Relaxed point defects in CsTmCdSe3 (Cmcm)

Each is one defect in a periodic cell, named by the atoms that it adds and removes. Nearby atoms may have rearranged, and its site needn't be the most stable one. Unless it was free, the lattice is the bulk crystal's, which may come from another functional.

One Se vacancy (Cd8Cs8Se23Tm8, charge +2), relaxed in r2SCAN+rVV10:
47
Lattice="6.2946 7.9219 0 4.1964 0 10.967 10.491 -7.9219 0" pbc="T T T"
Tm 4.106 -0.09 0.043
Tm 12.618 0 0.016
Tm 8.469 -0.051 0.075
Se 6.282 1.798 0.328
Se 8.407 -6.03 0.422
Se 2.103 1.852 0.404
Se 10.491 1.874 0.509
Cs 10.552 -3.847 2.563
Cs 14.659 -3.835 2.632
Cs 6.278 -3.863 2.679
Se 4.163 -0.975 2.725
Se 16.805 -0.946 2.747
Cd 2.089 0.719 2.727
Cd 6.224 0.687 2.654
Cd 14.769 0.734 2.715
Cs 8.359 4.04 2.691
Se 8.369 -0.937 2.806
Se 12.647 -0.894 2.841
Cd 10.509 0.669 2.793
Se 6.139 1.995 4.928
Se 12.598 -6.011 5.026
Se 14.865 2.056 4.987
Se 10.483 1.593 5.21
Tm 8.052 0.212 5.418
Tm 12.936 0.264 5.444
Tm 4.111 -0.029 5.479
Tm 16.865 -0.014 5.481
Se 6.311 -1.905 5.879
Se 14.648 -1.864 5.912
Se 8.377 5.984 5.927
Cd 6.213 -0.832 8.229
Cd 18.875 -0.723 8.232
Se 4.199 0.892 8.202
Se 8.245 0.901 8.151
Se 16.798 0.934 8.238
Se 12.722 0.959 8.196
Cs 10.453 3.847 8.206
Cs 6.279 3.862 8.244
Cs 12.659 -4.107 8.302
Cd 14.766 -0.768 8.25
Cs 14.708 3.86 8.371
Cd 10.495 -0.232 8.491
Se 10.518 -1.926 10.415
Se 18.872 -1.911 10.526
Se 12.555 5.942 10.526
Se 14.722 -1.919 10.553
Tm 10.482 7.882 10.957

One Se vacancy (Cd8Cs8Se23Tm8, charge -2), relaxed in r2SCAN+rVV10:
47
Lattice="6.2946 7.9219 0 4.1964 0 10.967 10.491 -7.9219 0" pbc="T T T"
Tm 10.541 -7.793 0.025
Tm 8.321 0.003 0.106
Tm 4.166 0.148 0.059
Se 1.987 2.049 0.355
Se 8.351 -5.985 0.459
Se 10.489 1.901 0.457
Se 6.292 1.814 0.663
Cs 10.534 -3.885 2.744
Se 8.477 -0.981 2.74
Se 12.647 -0.956 2.743
Se 16.915 -0.799 2.729
Cd 5.635 -0.284 2.743
Cd 2.636 0.646 2.727
Cd 10.52 0.658 2.747
Cd 14.736 0.686 2.738
Cs 4.256 4.027 2.744
Cs 6.296 -3.855 2.765
Cs 8.396 4.066 2.765
Se 6.288 1.81 4.826
Se 10.488 1.895 5.038
Se 14.658 1.926 5.027
Se 12.487 -5.912 5.108
Tm 8.305 0.004 5.388
Tm 4.177 0.112 5.402
Tm 16.837 0.095 5.428
Tm 12.584 0.008 5.492
Se 10.478 -1.877 5.909
Se 14.7 -1.854 5.918
Se 8.406 6.061 5.863
Se 6.245 -1.905 5.997
Cs 6.302 3.85 8.115
Cs 12.597 -4.039 8.222
Cd 10.48 -0.677 8.209
Cd 14.683 -0.684 8.232
Cd 18.906 -0.693 8.183
Se 4.203 0.944 8.185
Se 16.788 0.939 8.24
Se 8.394 0.969 8.219
Se 12.588 0.953 8.238
Cs 14.698 3.885 8.222
Cd 6.319 -0.689 8.271
Cs 10.51 3.85 8.421
Se 10.438 -1.875 10.496
Se 14.68 -1.885 10.52
Se 18.906 -1.847 10.508
Se 12.614 6.088 10.614
Tm 16.783 0 10.96

One Se vacancy (Cd8Cs8Se23Tm8, charge -1, atomic moments summing to 0.5 μB), relaxed in r2SCAN+rVV10:
47
Lattice="6.2946 7.9219 0 4.1964 0 10.967 10.491 -7.9219 0" pbc="T T T"
Tm 12.59 0.004 0.004
Tm 10.546 -7.842 0.068
Tm 8.336 0.003 0.064
Se 8.376 -6 0.472
Se 10.483 1.893 0.459
Se 2.071 1.961 0.474
Se 6.286 1.845 0.594
Cs 10.517 -3.882 2.744
Cs 14.734 -3.86 2.748
Se 12.628 -0.954 2.74
Se 8.352 -0.949 2.725
Se 16.929 -0.848 2.749
Cd 5.633 0.12 2.733
Cd 2.655 0.502 2.748
Cd 10.478 0.628 2.736
Cd 14.742 0.673 2.748
Cs 6.241 -3.823 2.751
Cs 8.374 4.031 2.763
Se 6.282 1.834 4.878
Se 12.551 -5.965 5.026
Se 10.482 1.882 5.018
Se 14.674 1.913 5.027
Tm 8.326 -0.005 5.379
Tm 16.84 0.068 5.448
Tm 12.587 0.002 5.479
Tm 4.184 0.127 5.544
Se 10.467 -1.891 5.896
Se 14.709 -1.863 5.923
Se 8.436 6.062 5.904
Se 6.228 -1.888 5.959
Cs 12.594 -4.045 8.196
Cd 10.473 -0.692 8.188
Cd 14.688 -0.68 8.229
Cd 18.91 -0.688 8.224
Se 12.575 0.938 8.228
Se 16.8 0.943 8.235
Se 4.212 0.973 8.25
Se 8.382 0.97 8.178
Cs 6.312 3.878 8.194
Cs 14.688 3.861 8.211
Cd 6.301 -0.695 8.251
Cs 10.509 3.855 8.361
Se 10.431 -1.872 10.491
Se 14.679 -1.887 10.519
Se 18.917 -1.86 10.532
Se 12.636 6.076 10.583
Tm 8.388 0.137 10.892

One Tm vacancy (Cd8Cs8Se24Tm7, charge -3), relaxed in r2SCAN+rVV10:
47
Lattice="6.2946 7.9219 0 4.1964 0 10.967 10.491 -7.9219 0" pbc="T T T"
Se 2.364 2.013 0.428
Se 8.08 -5.849 0.512
Se 6.356 1.881 0.452
Se 10.423 1.895 0.459
Cs 10.5 -3.952 2.523
Cd 1.944 0.607 2.511
Cd 14.835 0.586 2.536
Cs 14.693 -3.869 2.722
Se 4.189 -0.942 2.733
Cd 6.294 0.651 2.722
Cd 10.499 0.681 2.741
Cs 8.402 4.093 2.665
Cs 6.245 -3.851 2.836
Se 8.407 -0.978 2.754
Se 12.581 -0.961 2.764
Se 16.791 -1.086 2.895
Se 12.554 -6.046 4.88
Se 14.706 1.834 4.931
Se 6.338 1.923 4.97
Se 10.492 1.898 5.038
Tm 12.621 0.001 5.442
Tm 4.153 0.041 5.495
Tm 8.362 -0.001 5.512
Tm 16.831 -0.042 5.458
Se 10.492 -1.897 5.915
Se 14.645 -1.923 5.984
Se 6.278 -1.835 6.022
Se 8.43 6.044 6.074
Se 4.191 1.084 8.058
Cs 14.738 3.852 8.117
Cd 10.485 -0.679 8.212
Cd 14.69 -0.651 8.231
Se 16.795 0.942 8.22
Se 8.403 0.961 8.19
Se 12.578 0.978 8.2
Cs 6.29 3.869 8.23
Cs 12.583 -4.093 8.288
Cd 6.149 -0.587 8.417
Cd 19.04 -0.61 8.443
Cs 10.484 3.95 8.431
Se 12.906 5.848 10.439
Se 18.618 -2.014 10.527
Se 10.561 -1.895 10.493
Se 14.627 -1.882 10.501
Tm 8.361 -0.014 10.959
Tm 12.59 -0.001 10.96
Tm 16.818 0.014 10.96

One Tm vacancy (Cd8Cs8Se24Tm7, charge -2, atomic moments summing to 0.6 μB), relaxed in r2SCAN+rVV10:
47
Lattice="6.2946 7.9219 0 4.1964 0 10.967 10.491 -7.9219 0" pbc="T T T"
Tm 12.568 0.037 0.001
Se 2.358 1.998 0.401
Se 8.102 -5.883 0.491
Se 6.343 1.891 0.452
Se 10.411 1.916 0.464
Cd 1.973 0.614 2.527
Cs 10.489 -3.934 2.574
Cd 14.809 0.598 2.566
Se 8.406 -0.97 2.743
Se 4.197 -0.94 2.724
Cd 6.3 0.662 2.731
Cs 8.403 4.092 2.72
Cs 6.256 -3.851 2.847
Cs 14.697 -3.862 2.771
Se 12.569 -0.949 2.754
Cd 10.488 0.698 2.751
Se 16.793 -1.054 2.87
Se 12.56 -6.052 4.886
Se 14.703 1.84 4.947
Se 6.336 1.92 4.983
Se 10.491 1.896 5.053
Tm 12.616 0.003 5.446
Tm 4.164 0.039 5.497
Tm 8.368 -0.003 5.508
Tm 16.819 -0.039 5.456
Se 10.493 -1.896 5.901
Se 14.648 -1.922 5.97
Se 6.281 -1.839 6.006
Se 8.424 6.051 6.067
Se 4.189 1.054 8.083
Cs 14.728 3.851 8.107
Cs 12.58 -4.092 8.233
Cd 10.496 -0.698 8.203
Cd 14.683 -0.662 8.222
Se 8.415 0.95 8.199
Se 16.787 0.939 8.228
Se 12.577 0.97 8.21
Cs 6.287 3.861 8.182
Cd 6.175 -0.598 8.388
Cd 19.011 -0.616 8.426
Cs 10.495 3.933 8.38
Se 10.573 -1.917 10.489
Se 14.64 -1.891 10.501
Se 12.882 5.884 10.462
Se 18.625 -2 10.553
Tm 8.416 -0.037 10.952
Tm 12.59 0 10.96

One interstitial Se atom (Cd8Cs8Se25Tm8, charge -2), relaxed in r2SCAN+rVV10:
49
Lattice="6.2946 7.9219 0 4.1964 0 10.967 10.491 -7.9219 0" pbc="T T T"
Tm 8.343 0.27 0.007
Se 5.679 1.804 0.006
Se 11.03 1.767 0.124
Tm 6.35 7.82 0.06
Tm 12.638 -0.28 0.151
Se 8.463 -6.176 0.473
Se 2.019 1.805 0.452
Se 8.301 2.553 1.479
Cs 6.267 -3.902 2.563
Cd 6.403 1 2.561
Cd 10.271 1.026 2.571
Cs 4.305 4.017 2.648
Cs 10.462 -3.907 2.703
Se 8.381 -0.985 2.678
Se 12.555 -1.021 2.808
Se 16.863 -1.017 2.807
Se 4.305 -0.85 2.771
Cd 14.701 0.551 2.765
Cd 2.146 0.67 2.753
Cs 8.67 4.397 3.875
Se 12.615 -5.957 4.998
Se 14.664 1.868 4.995
Se 10.562 1.736 5.069
Se 6.319 1.856 5.08
Tm 8.375 -0.144 5.378
Tm 12.602 -0.113 5.476
Tm 4.229 0.09 5.502
Tm 16.804 0.07 5.53
Se 6.186 -1.983 5.843
Se 10.503 -2.006 5.947
Se 14.758 -1.921 5.972
Se 8.403 6.272 6.313
Se 8.283 0.758 8.069
Se 16.74 1.058 8.131
Cd 6.199 -0.84 8.175
Cd 10.472 -0.7 8.217
Se 12.593 0.923 8.179
Cs 10.437 3.779 8.161
Cs 14.647 3.87 8.2
Cs 12.613 -4.054 8.28
Cd 14.738 -0.669 8.275
Se 4.295 1.018 8.274
Cs 6.379 3.851 8.339
Cd 18.877 -0.363 8.509
Se 12.48 5.844 10.45
Se 18.976 -2.021 10.507
Se 10.542 -1.929 10.489
Se 14.638 -1.946 10.514
Tm 8.296 -0.248 10.927

One interstitial Se atom (Cd8Cs8Se25Tm8, charge -1, atomic moments summing to 0.7 μB), loosely relaxed in r2SCAN+rVV10:
49
Lattice="6.2946 7.9219 0 4.1964 0 10.967 10.491 -7.9219 0" pbc="T T T"
Tm 4.081 -0.183 0.008
Tm 12.686 -0.179 0.058
Tm 6.325 7.849 0.054
Se 5.561 1.97 0.246
Se 11.097 1.914 0.332
Se 8.487 -6.118 0.471
Se 1.986 1.83 0.47
Se 8.292 2.507 0.943
Cd 10.401 0.848 2.607
Cd 6.416 0.959 2.551
Cs 6.331 -3.853 2.725
Cs 10.462 -3.891 2.724
Se 8.388 -0.946 2.695
Cs 14.677 -3.849 2.768
Se 12.551 -0.971 2.776
Se 16.815 -0.977 2.806
Se 4.282 -0.879 2.773
Cd 14.685 0.634 2.77
Cd 2.131 0.675 2.766
Cs 8.516 4.311 3.506
Se 12.597 -6.009 5.045
Se 10.527 1.806 5.03
Se 6.317 1.88 5.009
Se 14.678 1.871 5.048
Tm 8.376 -0.074 5.424
Tm 12.589 -0.08 5.471
Tm 4.233 0.041 5.488
Tm 16.794 0.024 5.534
Se 10.479 -1.967 5.934
Se 6.25 -1.947 5.897
Se 14.723 -1.94 5.961
Se 8.419 6.139 6.167
Se 8.335 0.84 8.138
Cd 6.251 -0.775 8.209
Cd 10.452 -0.727 8.219
Cd 14.716 -0.718 8.244
Se 12.583 0.888 8.203
Se 16.785 0.938 8.232
Se 4.266 0.99 8.248
Cs 10.499 3.776 8.245
Cs 12.586 -4.088 8.267
Cs 6.367 3.841 8.305
Cs 14.656 3.811 8.284
Cd 18.941 -0.555 8.394
Se 18.963 -2.009 10.539
Se 10.508 -1.905 10.519
Se 14.686 -1.933 10.523
Se 12.519 5.917 10.489
Tm 12.603 0.034 10.93

One interstitial Cs atom (Cd8Cs9Se24Tm8, charge +1), loosely relaxed in r2SCAN+rVV10:
49
Lattice="6.2946 7.9219 0 4.1964 0 10.967 10.491 -7.9219 0" pbc="T T T"
Tm 12.56 0.038 0.028
Se 6.168 1.702 0.254
Se 10.413 1.875 0.443
Se 2.135 2.01 0.433
Se 8.343 -5.939 0.468
Cs 7.896 4.149 1.227
Cd 6.243 0.663 2.646
Cs 6.288 -3.854 2.656
Cs 10.455 -3.826 2.708
Se 12.592 -0.952 2.714
Se 4.091 -0.929 2.684
Se 8.366 -0.949 2.681
Se 16.849 -0.885 2.741
Cd 10.478 0.687 2.732
Cd 14.696 0.685 2.721
Cd 2.09 0.814 2.719
Cs 14.676 -3.795 2.752
Cs 8.962 4.148 4.345
Se 6.345 1.934 4.914
Se 12.555 -5.839 4.974
Se 14.618 1.913 5.003
Se 10.662 1.646 5.124
Tm 8.413 -0.103 5.405
Tm 4.128 0.227 5.443
Tm 12.679 -0.176 5.479
Tm 16.756 0.188 5.514
Se 6.148 -1.814 5.794
Se 10.465 -1.995 5.9
Se 14.836 -1.911 5.94
Se 8.354 6.431 6.271
Cd 6.236 -0.312 7.899
Se 8.457 1.035 8.093
Cs 14.565 3.923 8.064
Cs 12.535 -3.952 8.212
Cd 10.444 -0.724 8.17
Cd 14.729 -0.689 8.227
Se 12.578 0.864 8.205
Se 4.202 1.3 8.182
Cs 10.496 3.961 8.159
Se 16.666 1.123 8.287
Cs 6.41 4.012 8.345
Cd 18.895 -0.251 8.472
Se 6.187 -1.617 10.073
Se 10.384 -1.97 10.451
Se 14.718 -1.915 10.509
Se 18.96 -1.764 10.566
Tm 12.553 -0.136 10.895
Tm 8.298 -0.025 10.859
Tm 14.695 -7.699 10.952

One interstitial Tm atom (Cd8Cs8Se24Tm9, charge +3), loosely relaxed in r2SCAN+rVV10:
49
Lattice="6.2946 7.9219 0 4.1964 0 10.967 10.491 -7.9219 0" pbc="T T T"
Tm 4.159 -0.121 0.046
Tm 8.394 -0.352 0.119
Tm 16.712 0.016 0.051
Se 8.395 -6.012 0.42
Se 2.132 1.765 0.42
Se 6.305 1.876 0.541
Se 10.45 1.927 0.529
Cs 10.552 -3.863 2.726
Se 12.594 -0.879 2.732
Cd 14.722 0.736 2.722
Cs 6.292 -3.872 2.754
Cs 14.655 -3.824 2.836
Se 8.392 -0.987 2.811
Se 4.215 -0.926 2.757
Se 16.782 -0.93 2.759
Cd 10.451 0.65 2.83
Cd 2.096 0.71 2.781
Cd 6.318 0.658 2.893
Cs 8.376 4.145 3.168
Se 14.687 1.968 4.986
Se 12.602 -5.98 5.053
Se 6.31 1.926 5.123
Se 10.502 1.917 5.059
Tm 12.646 0.062 5.397
Tm 4.17 0.059 5.532
Tm 16.765 0.091 5.496
Tm 8.395 0.028 5.579
Se 6.284 -1.888 5.893
Se 10.59 -1.772 5.94
Se 14.661 -1.791 5.988
Se 8.323 6.135 5.96
Cs 8.653 -3.947 7.768
Cs 10.203 3.948 7.829
Cs 12.684 -4.069 8.184
Cd 6.272 -0.783 8.209
Cd 10.541 -0.612 8.246
Cd 14.698 -0.593 8.261
Cd 18.852 -0.646 8.268
Se 4.232 0.881 8.285
Se 8.357 0.875 8.321
Se 16.783 1.012 8.291
Cs 6.238 3.856 8.273
Se 12.593 1.156 8.394
Tm 12.565 3.065 10.364
Se 10.471 -1.97 10.476
Se 14.748 -1.901 10.515
Se 18.897 -1.943 10.526
Se 12.585 5.806 10.509
Tm 16.902 -0.054 10.951

One interstitial Tm atom (Cd8Cs8Se24Tm9, charge +2, atomic moments summing to 0.6 μB), loosely relaxed in r2SCAN+rVV10:
49
Lattice="6.2946 7.9219 0 4.1964 0 10.967 10.491 -7.9219 0" pbc="T T T"
Tm 8.392 -0.255 0.02
Tm 4.199 -0.088 0.036
Tm 16.721 0.021 0.056
Se 8.388 -6.024 0.421
Se 2.128 1.794 0.43
Se 6.281 1.859 0.517
Se 10.495 1.893 0.5
Cs 6.282 -3.872 2.728
Cs 10.545 -3.856 2.72
Cd 14.71 0.726 2.726
Cs 14.667 -3.835 2.814
Se 8.384 -0.979 2.775
Se 4.214 -0.923 2.765
Se 12.602 -0.892 2.759
Se 16.781 -0.925 2.768
Cd 10.454 0.634 2.799
Cd 2.098 0.711 2.778
Cd 6.323 0.667 2.872
Cs 8.375 4.126 3.174
Se 10.491 1.91 5.034
Se 14.692 1.982 4.976
Se 12.603 -5.975 5.053
Se 6.311 1.914 5.126
Tm 8.402 -0.005 5.546
Tm 4.176 0.052 5.524
Tm 12.64 0.087 5.462
Tm 16.757 0.092 5.51
Se 6.277 -1.899 5.884
Se 10.592 -1.782 5.924
Se 14.668 -1.797 5.986
Se 8.32 6.138 5.962
Cs 8.654 -3.96 7.778
Cs 10.21 3.906 7.827
Cs 12.669 -4.073 8.201
Cd 6.281 -0.818 8.219
Cd 10.585 -0.642 8.257
Cd 14.648 -0.615 8.282
Cd 18.851 -0.648 8.276
Se 8.366 0.841 8.297
Se 4.24 0.87 8.282
Se 16.769 0.988 8.292
Cs 6.248 3.848 8.279
Se 12.59 1.171 8.388
Tm 12.58 3.192 10.43
Se 10.459 -1.981 10.501
Se 14.744 -1.927 10.535
Se 18.902 -1.941 10.532
Se 12.573 5.911 10.583
Tm 16.864 -0.066 10.964

One interstitial Cd atom (Cd9Cs8Se24Tm8, charge +2), relaxed in r2SCAN+rVV10:
49
Lattice="6.2946 7.9219 0 4.1964 0 10.967 10.491 -7.9219 0" pbc="T T T"
Tm 8.375 0.119 0.001
Tm 16.728 0.05 0.041
Cd 10.5 4.748 0.445
Se 8.427 -5.965 0.462
Se 2.082 1.895 0.475
Se 6.269 1.947 0.508
Se 10.508 2.118 0.462
Se 4.197 -1.133 2.62
Cs 10.56 -3.84 2.729
Se 16.781 -0.986 2.724
Se 8.45 -0.846 2.695
Se 12.562 -0.844 2.715
Cd 2.121 0.588 2.73
Cd 6.234 0.608 2.75
Cd 14.726 0.684 2.733
Cs 14.614 -3.844 2.797
Cd 10.517 0.838 2.772
Cs 6.547 -3.895 3.069
Cs 8.177 3.981 3.132
Se 12.629 -6.123 5.011
Se 14.749 1.828 5.04
Se 6.218 1.799 5.05
Se 10.504 1.905 5.11
Tm 8.393 -0.006 5.444
Tm 4.172 -0.08 5.546
Tm 16.807 -0.063 5.493
Tm 12.61 -0.028 5.476
Se 6.306 -1.931 5.928
Se 10.49 -1.909 5.87
Se 14.678 -1.92 5.957
Se 8.384 5.961 6
Cs 14.699 3.787 7.88
Cd 10.463 -0.716 8.148
Cs 12.651 -4.088 8.178
Cd 6.342 -0.72 8.195
Cd 14.696 -0.674 8.226
Se 4.22 0.868 8.248
Se 8.394 0.941 8.21
Se 12.552 0.925 8.241
Se 16.81 0.956 8.229
Cd 18.87 -0.717 8.26
Cs 6.254 3.855 8.272
Cs 10.476 3.854 8.258
Se 10.538 -1.908 10.482
Se 12.566 5.978 10.499
Se 18.878 -1.874 10.576
Se 14.677 -1.715 10.592
Tm 16.877 0.036 10.947
Tm 8.382 0.183 10.921

One interstitial Cd atom (Cd9Cs8Se24Tm8, charge +1, atomic moments summing to 0.6 μB), relaxed in r2SCAN+rVV10:
49
Lattice="6.2946 7.9219 0 4.1964 0 10.967 10.491 -7.9219 0" pbc="T T T"
Tm 10.446 -7.874 0.019
Se 10.506 1.849 0.383
Se 8.378 -6 0.453
Se 2.091 1.908 0.452
Se 6.316 1.918 0.474
Cd 10.476 4.622 0.536
Cs 10.517 -3.851 2.709
Se 4.197 -0.964 2.72
Se 8.419 -0.887 2.728
Se 12.576 -0.911 2.733
Se 16.796 -0.949 2.73
Cd 2.104 0.686 2.745
Cd 14.704 0.678 2.726
Cs 14.66 -3.85 2.767
Cd 6.276 0.692 2.764
Cd 10.51 0.762 2.755
Cs 6.497 -3.875 3.079
Cs 8.218 4.028 3.125
Se 12.587 -6.045 5.039
Se 14.733 1.844 5.03
Se 6.263 1.863 5.08
Se 10.515 1.893 5.078
Tm 4.171 -0.005 5.5
Tm 8.394 0.008 5.468
Tm 12.615 -0.03 5.479
Tm 16.803 -0.036 5.494
Se 6.287 -1.882 5.944
Se 10.49 -1.896 5.886
Se 14.691 -1.922 5.937
Se 8.399 6.011 5.989
Cs 14.702 3.82 7.91
Cs 12.61 -4.076 8.198
Cd 6.302 -0.65 8.205
Cd 10.49 -0.68 8.163
Cd 14.693 -0.708 8.226
Se 4.189 0.943 8.241
Se 12.594 0.933 8.225
Se 16.79 0.931 8.233
Se 8.405 0.957 8.228
Cd 18.886 -0.694 8.262
Cs 6.283 3.86 8.255
Cs 10.497 3.86 8.254
Se 10.512 -1.906 10.46
Se 14.681 -1.883 10.533
Se 18.908 -1.913 10.547
Se 12.559 6.032 10.486
Tm 12.591 0.005 10.958
Tm 16.835 -0.04 10.954
Tm 8.4 0.127 10.958

Se in place of one Cs atom (Cd8Cs7Se25Tm8, charge +1), relaxed in r2SCAN+rVV10:
48
Lattice="6.2946 7.9219 0 4.1964 0 10.967 10.491 -7.9219 0" pbc="T T T"
Tm 0.215 -0.031 0.028
Tm 4.239 0.043 0.006
Se 2.163 1.93 0.391
Se 6.313 1.946 0.434
Se 10.511 1.905 0.388
Se 8.658 -5.951 0.829
Cs 6.207 -3.745 2.715
Se 12.323 -1.095 2.715
Se 8.386 -0.9 2.708
Cd 14.623 0.025 2.736
Cd 6.299 0.738 2.739
Cd 10.419 0.79 2.715
Cs 8.439 4.054 2.744
Se 9.573 -4.815 2.751
Cs 14.587 -3.862 2.754
Se 16.987 -1.005 2.772
Se 4.147 -0.817 2.755
Cd 2.053 0.947 2.761
Se 14.935 1.964 4.665
Se 6.305 1.944 5.044
Se 10.511 1.928 5.027
Se 12.652 -6.002 5.141
Tm 12.348 -0.117 5.45
Tm 4.245 0.029 5.49
Tm 8.344 0.038 5.456
Tm 16.989 -0.033 5.494
Se 14.682 -1.699 5.814
Se 6.307 -1.879 5.931
Se 10.401 -1.935 5.92
Se 8.469 6.007 6.01
Se 12.568 0.976 8.106
Cs 12.595 -4.028 8.172
Cd 6.336 -0.683 8.224
Cd 10.462 -0.674 8.201
Cd 14.654 -0.649 8.18
Se 8.398 0.981 8.208
Cs 6.311 3.903 8.211
Cs 14.699 3.87 8.201
Cd 18.933 -0.65 8.28
Se 16.796 0.949 8.271
Se 4.239 0.967 8.3
Cs 10.503 3.893 8.277
Se 14.597 -1.936 10.442
Se 10.508 -1.876 10.488
Se 12.682 6.003 10.51
Se 18.89 -1.715 10.644
Tm 16.555 -0.144 10.958
Tm 12.532 0.032 10.963

Se in place of one Cs atom (Cd8Cs7Se25Tm8, charge -1), loosely relaxed in r2SCAN+rVV10:
48
Lattice="6.2946 7.9219 0 4.1964 0 10.967 10.491 -7.9219 0" pbc="T T T"
Tm 4.222 -0.058 0.034
Tm 12.455 -0.138 0.041
Tm 10.43 -7.618 0.067
Tm 8.378 -0.036 0.065
Se 2.308 1.9 0.426
Se 6.307 1.869 0.498
Se 10.432 1.876 0.471
Se 9.504 -5.236 1.386
Cd 2.103 0.699 2.711
Cs 6.455 -3.855 2.805
Cs 14.493 -3.797 2.78
Se 4.228 -0.975 2.781
Se 8.462 -0.942 2.795
Se 16.787 -0.927 2.783
Se 12.698 -0.698 2.772
Cd 6.332 0.667 2.787
Cd 10.481 0.783 2.805
Cs 8.357 4.088 2.755
Cd 14.821 0.865 2.965
Se 12.639 -6.092 5.032
Se 6.301 1.904 5.065
Se 10.502 1.975 5.1
Se 14.744 1.91 5.316
Tm 4.231 -0.03 5.507
Tm 8.416 0.023 5.516
Tm 16.839 -0.01 5.523
Tm 12.612 0.09 5.556
Se 14.714 -1.867 5.936
Se 10.515 -1.83 5.908
Se 6.338 -1.904 5.989
Se 8.422 5.992 6.011
Cs 12.6 -3.973 7.833
Cd 10.508 -0.713 8.244
Se 4.238 0.968 8.221
Cd 6.31 -0.685 8.278
Cd 14.665 -0.706 8.252
Cd 18.939 -0.698 8.297
Se 8.421 0.934 8.258
Se 12.581 0.948 8.3
Se 16.797 0.896 8.288
Cs 6.323 3.864 8.287
Cs 10.514 3.877 8.339
Cs 14.726 3.88 8.351
Se 14.63 -1.977 10.51
Se 10.518 -1.938 10.53
Se 18.929 -1.81 10.624
Se 12.507 6.113 10.594
Se 12.151 -5.903 10.66

Se in place of one Cs atom (Cd8Cs7Se25Tm8, charge -3), relaxed in r2SCAN+rVV10:
48
Lattice="6.2946 7.9219 0 4.1964 0 10.967 10.491 -7.9219 0" pbc="T T T"
Tm 8.396 -0.057 0.008
Tm 6.271 7.878 0.016
Tm 4.179 -0.162 0.074
Tm 12.576 -0.052 0.058
Se 8.336 -6.12 0.205
Se 2.199 1.715 0.233
Se 10.431 1.89 0.437
Se 6.25 1.811 0.462
Cd 11.964 -6.14 2.731
Cd 9.05 -6.043 2.723
Cs 6.383 -3.853 2.72
Se 10.579 -3.919 2.74
Se 4.114 -0.985 2.733
Se 8.419 -0.974 2.734
Se 12.777 -0.591 2.742
Se 16.76 -0.647 2.737
Cd 6.261 0.579 2.747
Cd 10.497 0.674 2.741
Cs 14.401 -3.671 2.758
Cs 8.228 4.085 2.758
Se 6.272 1.78 5.048
Se 10.429 1.873 5.057
Se 12.719 -6.21 5.219
Se 14.624 1.818 5.245
Tm 4.177 -0.185 5.402
Tm 12.587 -0.041 5.419
Tm 8.404 -0.093 5.466
Tm 16.755 -0.013 5.456
Se 6.312 -2.043 5.943
Se 10.503 -1.957 5.899
Se 14.677 -1.962 5.955
Se 8.322 5.877 5.955
Cs 12.613 -4.125 8.168
Cd 6.295 -0.819 8.236
Cd 10.505 -0.764 8.184
Cd 18.844 -0.774 8.221
Cd 14.659 -0.72 8.238
Se 4.201 0.78 8.191
Se 8.375 0.819 8.219
Se 12.557 0.916 8.25
Se 16.776 0.873 8.228
Cs 6.228 3.768 8.244
Cs 14.73 3.792 8.22
Cs 10.437 3.762 8.252
Se 10.519 -1.994 10.483
Se 18.87 -2 10.507
Se 14.673 -1.938 10.513
Se 12.553 5.862 10.512

Se in place of one Cs atom (Cd8Cs7Se25Tm8, charge -2, atomic moments summing to 0.7 μB), loosely relaxed in r2SCAN+rVV10:
48
Lattice="6.2946 7.9219 0 4.1964 0 10.967 10.491 -7.9219 0" pbc="T T T"
Tm 4.25 -0.146 0.043
Tm 8.401 -0.055 0.034
Tm 12.505 -0.11 0.016
Tm 10.462 -7.465 0.137
Se 14.228 1.972 0.174
Se 2.515 1.896 0.308
Se 10.411 1.881 0.447
Se 6.339 1.829 0.477
Se 10.264 -5.161 1.742
Cd 1.945 0.941 2.694
Cd 14.767 0.96 2.739
Cs 8.35 4.083 2.738
Cs 6.484 -3.827 2.806
Cs 14.484 -3.794 2.75
Se 8.451 -0.952 2.777
Se 4.142 -0.908 2.792
Se 16.768 -0.921 2.751
Se 12.65 -0.797 2.76
Cd 6.311 0.644 2.775
Cd 10.496 0.751 2.765
Se 12.615 -6.06 5.104
Se 6.301 1.895 5.051
Se 10.481 1.925 5.075
Se 14.642 1.855 5.198
Tm 4.181 0.002 5.496
Tm 8.406 -0.013 5.502
Tm 12.586 -0.002 5.489
Tm 16.764 -0.001 5.469
Se 10.482 -1.913 5.919
Se 14.67 -1.932 5.934
Se 6.278 -1.894 6.003
Se 8.394 6.019 6.002
Cs 12.566 -4.061 8.118
Cd 10.501 -0.746 8.226
Cd 14.646 -0.72 8.225
Se 8.426 0.901 8.226
Se 16.736 0.897 8.208
Se 4.208 1.027 8.248
Cd 6.27 -0.653 8.292
Cd 18.905 -0.63 8.278
Se 12.556 0.926 8.26
Cs 14.677 3.849 8.267
Cs 6.338 3.894 8.258
Cs 10.481 3.874 8.349
Se 10.542 -1.993 10.507
Se 14.64 -1.972 10.49
Se 18.961 -1.772 10.586
Se 12.505 6.101 10.581
